Relaxed structures: Pm-3m Ti3AlC(100) on P-3m1 Ta2C(01-11)

3 cells of Ti3AlC(100) on 3 of Ta2C(01-11), with [011] along [1-213]; the film is strained by +3.1% and −2.5% in the plane and +0.0% along its normal. The learned potential PET-MAD placed the film on the substrate, for up to three pairs of terminations. DFT then relaxed up to 6 Å on each side of the interface, with the rest of the substrate held and the rest of the film rigid, and the same atoms of each slab alone.

The interface (9 Al, 24 C, 30 Ta and 27 Ti atoms), relaxed in r2SCAN+rVV10:
90
Lattice="-1.5513 5.6192 0 -9.3079 0 0 0 0 35.84" pbc="T T F"
Ta -9.306 1.061 6.944
Ta -6.203 1.061 6.944
Ta -3.1 1.061 6.944
C -9.307 5.227 6.902
C -6.204 5.227 6.902
C -3.102 5.227 6.902
Ta -7.757 3.74 7.203
Ta -4.654 3.74 7.203
Ta -1.552 3.74 7.203
Ta -9.308 5.383 9.205
Ta -6.205 5.383 9.205
Ta -3.103 5.383 9.205
C -7.757 3.861 9.323
C -4.654 3.861 9.323
C -1.551 3.861 9.323
Ta -9.309 2.329 9.501
Ta -6.207 2.329 9.501
Ta -3.104 2.329 9.501
Ta -7.757 4.098 11.506
Ta -4.654 4.098 11.506
Ta -1.551 4.098 11.506
C -9.308 2.57 11.694
C -6.205 2.57 11.694
C -3.103 2.57 11.694
Ta -7.757 1.042 11.882
Ta -4.654 1.042 11.882
Ta -1.551 1.042 11.882
Ta -9.338 2.816 13.902
Ta -6.202 2.808 13.866
Ta -3.081 2.784 13.868
C -7.76 1.298 14.062
C -4.64 1.268 14.054
C -1.55 1.269 14.08
Ta -7.765 5.393 14.211
Ta -4.641 5.368 14.217
Ta -1.548 5.392 14.235
Ta -7.814 1.527 16.223
Ta -4.625 1.453 16.23
C -6.181 0.044 16.382
Ta -1.607 1.372 16.405
Ta -2.976 3.991 16.436
C -4.639 5.428 16.399
C -10.828 5.567 16.429
Ta -6.216 4.052 16.47
Ta -9.208 4.153 16.62
C -5.463 2.724 18.32
Ti -6.195 0.577 18.503
Ti -9.289 0.012 18.588
Ti -4.631 4.922 18.602
C -1.812 0.988 18.689
Ti -3.488 2.224 18.68
C -9.063 4.548 18.746
Ti -7.39 3.281 18.818
Ti -0.815 2.769 18.893
Ti -5.417 2.721 20.663
Ti -1.887 0.944 20.786
Al -8.309 1.727 20.85
Al -2.638 3.788 20.812
Ti -9.03 4.619 20.802
Al -6.237 5.536 20.807
C -5.46 2.753 22.799
Ti -7.275 3.648 22.83
Ti -6.452 0.85 22.861
C -1.844 0.893 22.854
Ti -3.647 1.851 22.851
Ti -0.822 2.762 22.867
C -9.079 4.611 22.866
Ti -4.451 4.648 22.855
Ti -1.578 5.574 22.87
Ti -1.839 0.878 24.927
Al -8.305 1.818 24.92
Ti -5.459 2.751 24.927
Al -2.617 3.691 24.92
Ti -9.079 4.624 24.927
Al -6.236 5.564 24.92
Ti -6.496 0.878 26.974
C -1.842 0.878 27.002
Ti -3.651 1.817 27.002
C -5.462 2.751 27.002
Ti -0.808 2.751 26.974
Ti -7.271 3.69 27.002
C -9.082 4.624 27.002
Ti -4.427 4.624 26.974
Ti -1.583 5.563 27.002
Al -8.304 1.818 28.927
Al -2.616 3.691 28.927
Al -6.235 5.564 28.927
Ti -1.842 0.881 29.012
Ti -5.462 2.754 29.012
Ti -9.082 4.627 29.012

The strained slab of Pm-3m Ti3AlC(100) alone (9 Al, 9 C and 27 Ti atoms), relaxed in r2SCAN+rVV10:
45
Lattice="-1.5513 5.6192 0 -9.3079 0 0 0 0 24" pbc="T T F"
C -1.835 0.898 6.725
C -5.455 2.772 6.725
C -9.075 4.645 6.725
Ti -6.489 0.898 7.025
Ti -3.645 1.835 7.048
Ti -0.801 2.771 7.025
Ti -7.265 3.708 7.048
Ti -4.421 4.644 7.025
Ti -1.577 5.581 7.048
Ti -1.835 0.898 8.963
Al -8.299 1.835 8.96
Ti -5.455 2.771 8.963
Al -2.611 3.708 8.96
Ti -9.075 4.644 8.963
Al -6.231 5.581 8.96
C -1.835 0.899 11.042
Ti -3.645 1.835 11.042
C -5.455 2.772 11.042
Ti -7.265 3.708 11.042
C -9.075 4.645 11.042
Ti -1.577 5.581 11.042
Ti -6.489 0.898 11.057
Ti -0.801 2.772 11.057
Ti -4.42 4.644 11.057
Ti -1.834 0.897 13.124
Al -8.3 1.837 13.116
Ti -5.454 2.771 13.124
Al -2.611 3.71 13.116
Ti -9.073 4.644 13.124
Al -6.231 5.583 13.116
Ti -6.491 0.897 15.17
C -1.837 0.897 15.199
Ti -3.646 1.836 15.199
C -5.457 2.77 15.199
Ti -0.802 2.77 15.17
Ti -7.266 3.709 15.199
C -9.077 4.643 15.199
Ti -4.422 4.643 15.17
Ti -1.577 5.582 15.199
Al -8.299 1.837 17.124
Al -2.61 3.71 17.124
Al -6.23 5.583 17.124
Ti -1.837 0.9 17.209
Ti -5.457 2.773 17.209
Ti -9.076 4.646 17.209

The interface (9 Al, 24 C, 30 Ta and 27 Ti atoms), relaxed in r2SCAN+rVV10:
90
Lattice="-1.5513 5.6192 0 -9.3079 0 0 0 0 35.84" pbc="T T F"
C -9.307 5.227 6.828
C -6.204 5.227 6.828
C -3.102 5.227 6.828
Ta -9.306 1.061 6.87
Ta -6.203 1.061 6.87
Ta -3.1 1.061 6.87
Ta -7.757 3.74 7.129
Ta -4.654 3.74 7.129
Ta -1.552 3.74 7.129
Ta -9.308 5.383 9.131
Ta -6.205 5.383 9.131
Ta -3.103 5.383 9.131
C -7.757 3.861 9.248
C -4.654 3.861 9.248
C -1.551 3.861 9.248
Ta -9.309 2.329 9.427
Ta -6.207 2.329 9.427
Ta -3.104 2.329 9.427
Ta -7.757 4.098 11.432
Ta -4.654 4.098 11.432
Ta -1.551 4.098 11.432
C -9.308 2.57 11.62
C -6.205 2.57 11.62
C -3.103 2.57 11.62
Ta -7.757 1.042 11.808
Ta -4.654 1.042 11.808
Ta -1.551 1.042 11.808
Ta -9.296 2.806 13.799
Ta -6.208 2.811 13.804
Ta -3.105 2.808 13.801
C -7.75 1.271 13.995
C -4.656 1.284 14.004
C -1.547 1.27 13.965
Ta -7.754 5.372 14.133
Ta -1.543 5.354 14.136
Ta -4.668 5.39 14.163
Ta -1.513 1.394 16.108
Ta -7.782 1.404 16.179
Ta -4.715 1.507 16.211
C -1.525 5.486 16.338
C -7.753 5.561 16.312
Ta -3.066 4.016 16.426
C -4.624 5.607 16.364
Ta -9.244 4.019 16.477
Ta -6.167 4.132 16.464
Al -6.304 0.08 18.47
Ti -3.19 0.711 18.477
Ti -1.561 5.179 18.526
Al -0.79 2.252 18.641
Ti -7.278 2.768 18.609
Al -4.441 3.385 18.66
C -3.556 0.974 20.583
Ti -8.949 3.922 20.594
Ti -6.059 4.676 20.591
C -1.497 4.767 20.603
Ti -1.713 0.138 20.732
Ti -8.231 1.051 20.675
Ti -5.424 1.786 20.657
C -7.168 2.88 20.677
Ti -2.587 2.91 20.697
Al -6.399 0.058 22.73
Ti -3.597 0.99 22.702
Al -0.718 1.97 22.728
Ti -7.175 2.888 22.73
Al -4.336 3.809 22.726
Ti -1.454 4.778 22.71
Ti -1.75 0.073 24.786
Ti -8.211 1.01 24.782
C -3.559 1.012 24.794
Ti -5.37 1.946 24.786
C -7.179 2.885 24.794
Ti -2.523 2.883 24.782
Ti -8.99 3.819 24.786
Ti -6.143 4.756 24.782
C -1.49 4.758 24.794
Ti -3.558 1.01 26.849
Ti -7.177 2.883 26.849
Ti -1.489 4.756 26.849
Al -6.401 0.076 26.878
Al -0.713 1.949 26.878
Al -4.333 3.822 26.878
Ti -1.747 0.074 28.76
Ti -8.212 1.01 28.787
Ti -5.366 1.947 28.76
Ti -2.524 2.883 28.787
Ti -8.986 3.82 28.76
Ti -6.144 4.756 28.787
C -3.558 1.01 29.058
C -7.178 2.883 29.058
C -1.49 4.756 29.058

The strained slab of Pm-3m Ti3AlC(100) alone (9 Al, 9 C and 27 Ti atoms), relaxed in r2SCAN+rVV10:
45
Lattice="-1.5513 5.6192 0 -9.3079 0 0 0 0 24" pbc="T T F"
Ti -3.525 1.016 6.751
Ti -7.144 2.89 6.751
Ti -1.454 4.763 6.751
Al -6.367 0.08 6.866
Al -0.679 1.954 6.866
Al -4.3 3.826 6.866
Ti -1.714 0.08 8.791
Ti -8.178 1.017 8.818
C -3.524 1.017 8.788
Ti -5.334 1.953 8.793
C -7.144 2.89 8.788
Ti -2.489 2.89 8.818
Ti -8.953 3.827 8.792
Ti -6.109 4.763 8.818
C -1.455 4.763 8.788
Al -6.368 0.08 10.878
Ti -3.523 1.017 10.859
Al -0.679 1.953 10.878
Ti -7.143 2.89 10.859
Al -4.299 3.826 10.878
Ti -1.456 4.763 10.859
Ti -1.715 0.08 12.937
Ti -8.176 1.016 12.933
C -3.524 1.018 12.945
Ti -5.335 1.953 12.937
C -7.144 2.891 12.945
Ti -2.488 2.89 12.933
Ti -8.955 3.826 12.937
Ti -6.108 4.763 12.933
C -1.456 4.764 12.945
Al -6.366 0.083 15.028
Ti -3.523 1.017 15
Al -0.678 1.956 15.028
Ti -7.142 2.89 15
Al -4.298 3.829 15.028
Ti -1.454 4.763 15
Ti -1.712 0.081 16.911
Ti -8.177 1.016 16.937
Ti -5.331 1.954 16.911
Ti -2.489 2.89 16.937
Ti -8.951 3.827 16.911
Ti -6.109 4.763 16.937
C -3.523 1.017 17.209
C -7.143 2.89 17.209
C -1.455 4.763 17.209
